Relaxed structures from a DFT study of Ir(CH2CHCH2)2(CH2CHCH) adsorbed on Ir(111)

They can include metastable forms and reference structures, such as a clean host or a free molecule. Learned potentials proposed many of the starting structures, and made any amorphous part.

A slab (C9H14Ir151), relaxed in rev-vdW-DF2 with the first 100 atoms held:
174
Lattice="13.643 0 0 -6.8215 11.8152 0 0 0 30" pbc="T T F"
Ir 1.364 0.788 6
Ir 4.093 0.788 6
Ir 6.821 0.788 6
Ir 9.55 0.788 6
Ir 12.279 0.788 6
Ir 0 3.151 6
Ir 2.729 3.151 6
Ir 5.457 3.151 6
Ir 8.186 3.151 6
Ir 10.914 3.151 6
Ir -1.364 5.514 6
Ir 1.364 5.514 6
Ir 4.093 5.514 6
Ir 6.822 5.514 6
Ir 9.55 5.514 6
Ir -2.729 7.877 6
Ir 0 7.877 6
Ir 2.729 7.877 6
Ir 5.457 7.877 6
Ir 8.186 7.877 6
Ir -4.093 10.24 6
Ir -1.364 10.24 6
Ir 1.364 10.24 6
Ir 4.093 10.24 6
Ir 6.822 10.24 6
Ir 0 0 8.228
Ir 2.729 0 8.228
Ir 5.457 0 8.228
Ir 8.186 0 8.228
Ir 10.914 0 8.228
Ir -1.364 2.363 8.228
Ir 1.364 2.363 8.228
Ir 4.093 2.363 8.228
Ir 6.822 2.363 8.228
Ir 9.55 2.363 8.228
Ir -2.729 4.726 8.228
Ir 0 4.726 8.228
Ir 2.729 4.726 8.228
Ir 5.457 4.726 8.228
Ir 8.186 4.726 8.228
Ir -4.093 7.089 8.228
Ir -1.364 7.089 8.228
Ir 1.364 7.089 8.228
Ir 4.093 7.089 8.228
Ir 6.821 7.089 8.228
Ir -5.457 9.452 8.228
Ir -2.729 9.452 8.228
Ir 0 9.452 8.228
Ir 2.729 9.452 8.228
Ir 5.457 9.452 8.228
Ir 0 1.575 10.456
Ir 2.729 1.575 10.456
Ir 5.457 1.575 10.456
Ir 8.186 1.575 10.456
Ir 10.914 1.575 10.456
Ir -1.364 3.938 10.456
Ir 1.364 3.938 10.456
Ir 4.093 3.938 10.456
Ir 6.822 3.938 10.456
Ir 9.55 3.938 10.456
Ir -2.729 6.301 10.456
Ir 0 6.301 10.456
Ir 2.729 6.301 10.456
Ir 5.457 6.301 10.456
Ir 8.186 6.301 10.456
Ir -4.093 8.665 10.456
Ir -1.364 8.665 10.456
Ir 1.364 8.665 10.456
Ir 4.093 8.665 10.456
Ir 6.821 8.665 10.456
Ir -5.457 11.027 10.456
Ir -2.729 11.027 10.456
Ir 0 11.027 10.456
Ir 2.729 11.027 10.456
Ir 5.457 11.027 10.456
Ir 1.364 0.788 12.684
Ir 4.093 0.788 12.684
Ir 6.821 0.788 12.684
Ir 9.55 0.788 12.684
Ir 12.279 0.788 12.684
Ir 0 3.151 12.684
Ir 2.729 3.151 12.684
Ir 5.457 3.151 12.684
Ir 8.186 3.151 12.684
Ir 10.914 3.151 12.684
Ir -1.364 5.514 12.684
Ir 1.364 5.514 12.684
Ir 4.093 5.514 12.684
Ir 6.822 5.514 12.684
Ir 9.55 5.514 12.684
Ir -2.729 7.877 12.684
Ir 0 7.877 12.684
Ir 2.729 7.877 12.684
Ir 5.457 7.877 12.684
Ir 8.186 7.877 12.684
Ir -4.093 10.24 12.684
Ir -1.364 10.24 12.684
Ir 1.364 10.24 12.684
Ir 4.093 10.24 12.684
Ir 6.822 10.24 12.684
Ir 2.719 0.007 14.933
Ir 1.371 2.348 14.922
Ir -1.355 2.352 14.904
Ir 4.079 2.352 14.914
Ir 6.821 2.362 14.892
Ir 9.558 2.358 14.898
Ir -2.729 4.726 14.902
Ir -0.001 4.722 14.897
Ir 2.729 4.718 14.892
Ir 5.46 4.723 14.897
Ir 8.187 4.728 14.895
Ir -4.096 7.114 14.92
Ir -1.368 7.09 14.898
Ir 1.366 7.088 14.895
Ir 4.099 7.089 14.893
Ir 6.828 7.098 14.908
Ir -2.746 9.448 14.908
Ir -0.002 9.451 14.901
Ir 2.741 9.453 14.895
Ir 8.172 9.452 14.922
Ir -1.372 11.812 14.897
Ir 1.373 11.812 14.904
Ir 4.117 11.804 14.919
Ir 6.813 11.81 14.915
Ir 5.472 9.475 14.952
Ir -0.022 1.603 17.096
Ir 5.484 1.573 17.075
Ir 8.183 1.58 17.081
Ir 10.905 1.602 17.072
Ir -1.366 3.947 17.082
Ir 6.825 3.928 17.08
Ir 9.55 3.926 17.086
Ir 1.359 3.953 17.077
Ir 4.103 3.961 17.072
Ir -2.719 6.298 17.085
Ir 0.001 6.302 17.082
Ir 2.721 6.293 17.081
Ir 5.443 6.279 17.078
Ir 8.194 6.25 17.069
Ir 4.07 8.627 17.066
Ir -1.358 8.656 17.082
Ir 1.354 8.657 17.083
Ir -5.397 11.04 17.114
Ir -2.677 11.042 17.062
Ir 0.008 11.025 17.084
Ir 2.709 11.03 17.068
Ir 2.766 1.62 17.236
Ir -4.108 8.63 17.212
Ir 6.8 8.59 17.155
Ir 5.42 11.006 17.357
C -4.839 10.489 19.029
C 7.331 8.454 19.211
C -4.943 9.04 19.223
Ir 0.339 0.108 19.285
H 3.543 11.132 19.326
C 2.95 1.748 19.384
C 4.588 10.743 19.358
H -3.902 10.91 19.426
H 11.755 1.656 19.648
H 3.373 2.748 19.569
H 7.316 7.414 19.565
H 4.538 9.665 19.566
H 3.697 0.997 19.676
H 6.594 9.05 19.767
H -4.213 8.585 19.912
C 1.677 1.601 20.134
H 1.084 2.52 20.213
C 12.353 1.066 20.353
C 5.394 11.467 20.375
C 1.446 0.563 21.09
H 12.644 1.603 21.259
H 5.635 10.924 21.298
H -4.571 11.673 21.313
H 0.775 0.749 21.931

A slab (C9H14Ir151), relaxed in rev-vdW-DF2 with the first 100 atoms held:
174
Lattice="13.643 0 0 -6.8215 11.8152 0 0 0 30" pbc="T T F"
Ir 1.364 0.788 6
Ir 4.093 0.788 6
Ir 6.821 0.788 6
Ir 9.55 0.788 6
Ir 12.279 0.788 6
Ir 0 3.151 6
Ir 2.729 3.151 6
Ir 5.457 3.151 6
Ir 8.186 3.151 6
Ir 10.914 3.151 6
Ir -1.364 5.514 6
Ir 1.364 5.514 6
Ir 4.093 5.514 6
Ir 6.822 5.514 6
Ir 9.55 5.514 6
Ir -2.729 7.877 6
Ir 0 7.877 6
Ir 2.729 7.877 6
Ir 5.457 7.877 6
Ir 8.186 7.877 6
Ir -4.093 10.24 6
Ir -1.364 10.24 6
Ir 1.364 10.24 6
Ir 4.093 10.24 6
Ir 6.822 10.24 6
Ir 0 0 8.228
Ir 2.729 0 8.228
Ir 5.457 0 8.228
Ir 8.186 0 8.228
Ir 10.914 0 8.228
Ir -1.364 2.363 8.228
Ir 1.364 2.363 8.228
Ir 4.093 2.363 8.228
Ir 6.822 2.363 8.228
Ir 9.55 2.363 8.228
Ir -2.729 4.726 8.228
Ir 0 4.726 8.228
Ir 2.729 4.726 8.228
Ir 5.457 4.726 8.228
Ir 8.186 4.726 8.228
Ir -4.093 7.089 8.228
Ir -1.364 7.089 8.228
Ir 1.364 7.089 8.228
Ir 4.093 7.089 8.228
Ir 6.821 7.089 8.228
Ir -5.457 9.452 8.228
Ir -2.729 9.452 8.228
Ir 0 9.452 8.228
Ir 2.729 9.452 8.228
Ir 5.457 9.452 8.228
Ir 0 1.575 10.456
Ir 2.729 1.575 10.456
Ir 5.457 1.575 10.456
Ir 8.186 1.575 10.456
Ir 10.914 1.575 10.456
Ir -1.364 3.938 10.456
Ir 1.364 3.938 10.456
Ir 4.093 3.938 10.456
Ir 6.822 3.938 10.456
Ir 9.55 3.938 10.456
Ir -2.729 6.301 10.456
Ir 0 6.301 10.456
Ir 2.729 6.301 10.456
Ir 5.457 6.301 10.456
Ir 8.186 6.301 10.456
Ir -4.093 8.665 10.456
Ir -1.364 8.665 10.456
Ir 1.364 8.665 10.456
Ir 4.093 8.665 10.456
Ir 6.821 8.665 10.456
Ir -5.457 11.027 10.456
Ir -2.729 11.027 10.456
Ir 0 11.027 10.456
Ir 2.729 11.027 10.456
Ir 5.457 11.027 10.456
Ir 1.364 0.788 12.684
Ir 4.093 0.788 12.684
Ir 6.821 0.788 12.684
Ir 9.55 0.788 12.684
Ir 12.279 0.788 12.684
Ir 0 3.151 12.684
Ir 2.729 3.151 12.684
Ir 5.457 3.151 12.684
Ir 8.186 3.151 12.684
Ir 10.914 3.151 12.684
Ir -1.364 5.514 12.684
Ir 1.364 5.514 12.684
Ir 4.093 5.514 12.684
Ir 6.822 5.514 12.684
Ir 9.55 5.514 12.684
Ir -2.729 7.877 12.684
Ir 0 7.877 12.684
Ir 2.729 7.877 12.684
Ir 5.457 7.877 12.684
Ir 8.186 7.877 12.684
Ir -4.093 10.24 12.684
Ir -1.364 10.24 12.684
Ir 1.364 10.24 12.684
Ir 4.093 10.24 12.684
Ir 6.822 10.24 12.684
Ir -1.36 2.36 14.896
Ir 1.365 2.363 14.904
Ir 4.094 2.365 14.893
Ir 6.825 2.361 14.896
Ir 9.553 2.361 14.899
Ir -2.724 4.727 14.898
Ir 0.007 4.731 14.898
Ir 2.732 4.732 14.905
Ir 5.456 4.727 14.897
Ir 8.187 4.726 14.894
Ir -4.093 7.089 14.9
Ir -1.353 7.091 14.901
Ir 1.376 7.1 14.927
Ir 4.095 7.083 14.904
Ir 6.818 7.09 14.913
Ir 0.018 9.444 14.916
Ir 2.744 9.44 14.944
Ir 8.169 9.444 14.92
Ir -2.725 9.452 14.897
Ir 5.45 9.458 14.91
Ir -4.097 11.813 14.897
Ir -1.361 11.81 14.894
Ir 1.374 11.807 14.894
Ir 4.114 11.804 14.925
Ir 6.807 11.806 14.921
Ir 0.01 1.611 17.08
Ir 2.735 1.574 17.085
Ir 5.458 1.572 17.081
Ir 8.182 1.581 17.085
Ir 10.907 1.61 17.081
Ir -1.364 3.948 17.085
Ir 1.365 3.942 17.084
Ir 4.094 3.904 17.068
Ir 6.827 3.932 17.076
Ir 9.553 3.944 17.083
Ir -2.726 6.305 17.086
Ir -0.012 6.294 17.082
Ir 2.719 6.271 17.136
Ir 5.477 6.257 17.126
Ir 8.195 6.285 17.081
Ir -4.079 8.665 17.083
Ir -1.383 8.66 17.076
Ir 6.859 8.676 17.1
Ir -5.419 11.038 17.071
Ir -2.724 11.033 17.083
Ir -0.008 11.047 17.071
Ir 2.703 11.074 17.065
Ir 4.083 8.613 17.175
Ir 1.347 8.686 17.198
Ir 5.468 11.106 17.303
C 5.168 8.836 18.943
H 6.282 8.569 19.043
Ir 4.103 7.051 19.317
C 1.373 8.835 19.325
C 4.949 10.249 19.287
C 5.996 11.205 19.423
H 0.306 8.824 19.604
H 1.784 9.823 19.582
H 3.941 10.534 19.604
H 7.021 10.859 19.59
H 5.584 4.695 19.654
H 12.583 0.36 19.865
H 3.147 4.343 19.889
C 2.07 7.755 20.066
H 1.499 6.827 20.167
C 5.011 5.339 20.327
C 3.613 5.16 20.445
H 6.652 6.717 20.575
C 5.613 6.52 20.852
C 3.093 8.026 21.007
H 3.415 9.06 21.15
H 3.081 5.475 21.345
H 5.302 6.924 21.816
H 3.186 7.409 21.903

A slab (C9H14Ir151), relaxed in rev-vdW-DF2 with the first 100 atoms held:
174
Lattice="13.643 0 0 -6.8215 11.8152 0 0 0 30" pbc="T T F"
Ir 1.364 0.788 6
Ir 4.093 0.788 6
Ir 6.821 0.788 6
Ir 9.55 0.788 6
Ir 12.279 0.788 6
Ir 0 3.151 6
Ir 2.729 3.151 6
Ir 5.457 3.151 6
Ir 8.186 3.151 6
Ir 10.914 3.151 6
Ir -1.364 5.514 6
Ir 1.364 5.514 6
Ir 4.093 5.514 6
Ir 6.822 5.514 6
Ir 9.55 5.514 6
Ir -2.729 7.877 6
Ir 0 7.877 6
Ir 2.729 7.877 6
Ir 5.457 7.877 6
Ir 8.186 7.877 6
Ir -4.093 10.24 6
Ir -1.364 10.24 6
Ir 1.364 10.24 6
Ir 4.093 10.24 6
Ir 6.822 10.24 6
Ir 0 0 8.228
Ir 2.729 0 8.228
Ir 5.457 0 8.228
Ir 8.186 0 8.228
Ir 10.914 0 8.228
Ir -1.364 2.363 8.228
Ir 1.364 2.363 8.228
Ir 4.093 2.363 8.228
Ir 6.822 2.363 8.228
Ir 9.55 2.363 8.228
Ir -2.729 4.726 8.228
Ir 0 4.726 8.228
Ir 2.729 4.726 8.228
Ir 5.457 4.726 8.228
Ir 8.186 4.726 8.228
Ir -4.093 7.089 8.228
Ir -1.364 7.089 8.228
Ir 1.364 7.089 8.228
Ir 4.093 7.089 8.228
Ir 6.821 7.089 8.228
Ir -5.457 9.452 8.228
Ir -2.729 9.452 8.228
Ir 0 9.452 8.228
Ir 2.729 9.452 8.228
Ir 5.457 9.452 8.228
Ir 0 1.575 10.456
Ir 2.729 1.575 10.456
Ir 5.457 1.575 10.456
Ir 8.186 1.575 10.456
Ir 10.914 1.575 10.456
Ir -1.364 3.938 10.456
Ir 1.364 3.938 10.456
Ir 4.093 3.938 10.456
Ir 6.822 3.938 10.456
Ir 9.55 3.938 10.456
Ir -2.729 6.301 10.456
Ir 0 6.301 10.456
Ir 2.729 6.301 10.456
Ir 5.457 6.301 10.456
Ir 8.186 6.301 10.456
Ir -4.093 8.665 10.456
Ir -1.364 8.665 10.456
Ir 1.364 8.665 10.456
Ir 4.093 8.665 10.456
Ir 6.821 8.665 10.456
Ir -5.457 11.027 10.456
Ir -2.729 11.027 10.456
Ir 0 11.027 10.456
Ir 2.729 11.027 10.456
Ir 5.457 11.027 10.456
Ir 1.364 0.788 12.684
Ir 4.093 0.788 12.684
Ir 6.821 0.788 12.684
Ir 9.55 0.788 12.684
Ir 12.279 0.788 12.684
Ir 0 3.151 12.684
Ir 2.729 3.151 12.684
Ir 5.457 3.151 12.684
Ir 8.186 3.151 12.684
Ir 10.914 3.151 12.684
Ir -1.364 5.514 12.684
Ir 1.364 5.514 12.684
Ir 4.093 5.514 12.684
Ir 6.822 5.514 12.684
Ir 9.55 5.514 12.684
Ir -2.729 7.877 12.684
Ir 0 7.877 12.684
Ir 2.729 7.877 12.684
Ir 5.457 7.877 12.684
Ir 8.186 7.877 12.684
Ir -4.093 10.24 12.684
Ir -1.364 10.24 12.684
Ir 1.364 10.24 12.684
Ir 4.093 10.24 12.684
Ir 6.822 10.24 12.684
Ir 2.72 0.007 14.938
Ir 5.453 0.002 14.89
Ir -1.356 2.349 14.899
Ir 1.372 2.344 14.925
Ir 4.078 2.352 14.919
Ir 6.819 2.365 14.894
Ir 9.556 2.36 14.895
Ir -2.725 4.721 14.897
Ir 0.003 4.718 14.896
Ir 2.73 4.715 14.892
Ir 5.46 4.724 14.897
Ir 8.184 4.728 14.893
Ir -4.095 7.096 14.9
Ir -1.362 7.087 14.896
Ir 1.368 7.085 14.895
Ir 4.1 7.089 14.892
Ir 6.826 7.1 14.916
Ir -2.735 9.453 14.896
Ir 0.004 9.451 14.895
Ir 2.74 9.455 14.895
Ir 8.171 9.462 14.943
Ir 1.377 11.812 14.91
Ir 4.116 11.805 14.917
Ir 6.823 11.808 14.931
Ir 5.474 9.472 14.951
Ir -0.02 1.605 17.103
Ir 5.481 1.572 17.076
Ir 8.174 1.587 17.082
Ir 10.893 1.618 17.061
Ir -1.357 3.937 17.076
Ir 6.828 3.938 17.08
Ir 9.545 3.942 17.084
Ir 1.359 3.954 17.077
Ir 4.104 3.959 17.075
Ir -2.72 6.292 17.081
Ir 0 6.301 17.08
Ir 2.722 6.289 17.082
Ir 5.448 6.287 17.08
Ir 8.2 6.281 17.076
Ir -4.063 8.618 17.08
Ir 4.068 8.613 17.06
Ir -1.354 8.658 17.081
Ir 1.354 8.652 17.079
Ir -2.675 11.028 17.06
Ir -0.001 11.023 17.082
Ir 2.695 11.04 17.076
Ir 2.759 1.613 17.231
Ir 6.802 8.632 17.19
Ir -5.386 10.993 17.19
Ir 5.377 10.999 17.333
C -5.028 10.544 19.136
H 3.329 11.19 19.174
Ir 0.151 0.13 19.3
C 6.889 8.667 19.301
C 4.394 10.815 19.265
C 2.842 1.737 19.376
H 11.538 1.736 19.416
H 4.327 9.752 19.528
H 3.324 2.704 19.59
H 7.445 7.753 19.587
H -4.105 10.875 19.621
H 3.516 0.938 19.717
H 5.886 8.555 19.739
C 7.649 9.818 19.876
C 1.516 1.69 20.05
H 0.949 2.626 19.997
C 12.113 1.189 20.178
C 5.119 11.598 20.304
H 7.806 9.759 20.964
C 1.19 0.775 21.097
H 12.361 1.791 21.056
H 5.242 11.123 21.284
H 1.951 0.065 21.431
H 0.492 1.078 21.881

A slab (C9H14Ir151), relaxed in rev-vdW-DF2 with the first 100 atoms held:
174
Lattice="13.643 0 0 -6.8215 11.8152 0 0 0 30" pbc="T T F"
Ir 1.364 0.788 6
Ir 4.093 0.788 6
Ir 6.821 0.788 6
Ir 9.55 0.788 6
Ir 12.279 0.788 6
Ir 0 3.151 6
Ir 2.729 3.151 6
Ir 5.457 3.151 6
Ir 8.186 3.151 6
Ir 10.914 3.151 6
Ir -1.364 5.514 6
Ir 1.364 5.514 6
Ir 4.093 5.514 6
Ir 6.822 5.514 6
Ir 9.55 5.514 6
Ir -2.729 7.877 6
Ir 0 7.877 6
Ir 2.729 7.877 6
Ir 5.457 7.877 6
Ir 8.186 7.877 6
Ir -4.093 10.24 6
Ir -1.364 10.24 6
Ir 1.364 10.24 6
Ir 4.093 10.24 6
Ir 6.822 10.24 6
Ir 0 0 8.228
Ir 2.729 0 8.228
Ir 5.457 0 8.228
Ir 8.186 0 8.228
Ir 10.914 0 8.228
Ir -1.364 2.363 8.228
Ir 1.364 2.363 8.228
Ir 4.093 2.363 8.228
Ir 6.822 2.363 8.228
Ir 9.55 2.363 8.228
Ir -2.729 4.726 8.228
Ir 0 4.726 8.228
Ir 2.729 4.726 8.228
Ir 5.457 4.726 8.228
Ir 8.186 4.726 8.228
Ir -4.093 7.089 8.228
Ir -1.364 7.089 8.228
Ir 1.364 7.089 8.228
Ir 4.093 7.089 8.228
Ir 6.821 7.089 8.228
Ir -5.457 9.452 8.228
Ir -2.729 9.452 8.228
Ir 0 9.452 8.228
Ir 2.729 9.452 8.228
Ir 5.457 9.452 8.228
Ir 0 1.575 10.456
Ir 2.729 1.575 10.456
Ir 5.457 1.575 10.456
Ir 8.186 1.575 10.456
Ir 10.914 1.575 10.456
Ir -1.364 3.938 10.456
Ir 1.364 3.938 10.456
Ir 4.093 3.938 10.456
Ir 6.822 3.938 10.456
Ir 9.55 3.938 10.456
Ir -2.729 6.301 10.456
Ir 0 6.301 10.456
Ir 2.729 6.301 10.456
Ir 5.457 6.301 10.456
Ir 8.186 6.301 10.456
Ir -4.093 8.665 10.456
Ir -1.364 8.665 10.456
Ir 1.364 8.665 10.456
Ir 4.093 8.665 10.456
Ir 6.821 8.665 10.456
Ir -5.457 11.027 10.456
Ir -2.729 11.027 10.456
Ir 0 11.027 10.456
Ir 2.729 11.027 10.456
Ir 5.457 11.027 10.456
Ir 1.364 0.788 12.684
Ir 4.093 0.788 12.684
Ir 6.821 0.788 12.684
Ir 9.55 0.788 12.684
Ir 12.279 0.788 12.684
Ir 0 3.151 12.684
Ir 2.729 3.151 12.684
Ir 5.457 3.151 12.684
Ir 8.186 3.151 12.684
Ir 10.914 3.151 12.684
Ir -1.364 5.514 12.684
Ir 1.364 5.514 12.684
Ir 4.093 5.514 12.684
Ir 6.822 5.514 12.684
Ir 9.55 5.514 12.684
Ir -2.729 7.877 12.684
Ir 0 7.877 12.684
Ir 2.729 7.877 12.684
Ir 5.457 7.877 12.684
Ir 8.186 7.877 12.684
Ir -4.093 10.24 12.684
Ir -1.364 10.24 12.684
Ir 1.364 10.24 12.684
Ir 4.093 10.24 12.684
Ir 6.822 10.24 12.684
Ir 1.36 2.365 14.9
Ir 4.088 2.369 14.902
Ir 6.822 2.359 14.899
Ir 9.553 2.356 14.9
Ir 12.277 2.36 14.905
Ir -2.721 4.726 14.901
Ir 0.009 4.735 14.901
Ir 2.722 4.746 14.92
Ir 5.449 4.728 14.892
Ir 8.189 4.723 14.894
Ir -4.081 7.09 14.895
Ir -1.354 7.099 14.922
Ir 1.372 7.086 14.93
Ir 6.82 7.09 14.892
Ir -2.712 9.441 14.917
Ir -0.005 9.44 14.918
Ir 2.745 9.446 14.927
Ir -5.456 9.453 14.899
Ir 5.449 9.45 14.912
Ir -4.098 11.809 14.892
Ir -1.363 11.809 14.887
Ir 1.379 11.803 14.906
Ir 4.085 11.802 14.904
Ir 6.815 11.811 14.898
Ir 4.067 7.085 14.951
Ir -0.053 11.072 17.04
Ir -0.004 1.573 17.089
Ir 2.72 1.567 17.083
Ir 5.45 1.575 17.081
Ir 8.186 1.59 17.086
Ir 10.903 1.562 17.088
Ir -1.372 3.936 17.086
Ir 1.337 3.907 17.074
Ir 4.095 3.905 17.067
Ir 6.836 3.926 17.08
Ir 9.549 3.935 17.083
Ir -2.728 6.29 17.083
Ir -0.005 6.284 17.116
Ir 5.509 6.292 17.056
Ir 8.201 6.296 17.081
Ir -4.113 8.662 17.074
Ir 1.339 8.729 17.105
Ir 6.843 8.66 17.075
Ir -5.468 11.03 17.083
Ir 5.462 11.05 17.077
Ir -2.752 11.052 17.071
Ir 4.16 8.647 17.171
Ir -1.402 8.676 17.23
Ir 2.722 11.014 17.218
Ir 2.783 6.257 17.339
C 1.882 9.886 18.835
H 3.552 4.482 19.274
C 3.447 5.595 19.314
Ir 1.216 7.337 19.304
C 4.077 8.775 19.276
H 1.058 10.406 19.348
C -1.51 8.818 19.373
H 4.448 6.008 19.499
H 0.916 4.645 19.627
H -2.585 8.736 19.601
H 4.676 9.663 19.552
H -1.17 9.829 19.642
C 2.667 9.026 19.711
H 4.547 7.912 19.764
C -0.756 7.774 20.111
H -1.268 6.807 20.191
C 1.145 5.462 20.323
C 2.469 5.989 20.365
H 2.564 9.222 20.79
C 0.252 8.091 21.072
H 0.529 5.464 21.227
H 2.868 6.4 21.3
H 0.463 9.147 21.265
H 0.406 7.442 21.938
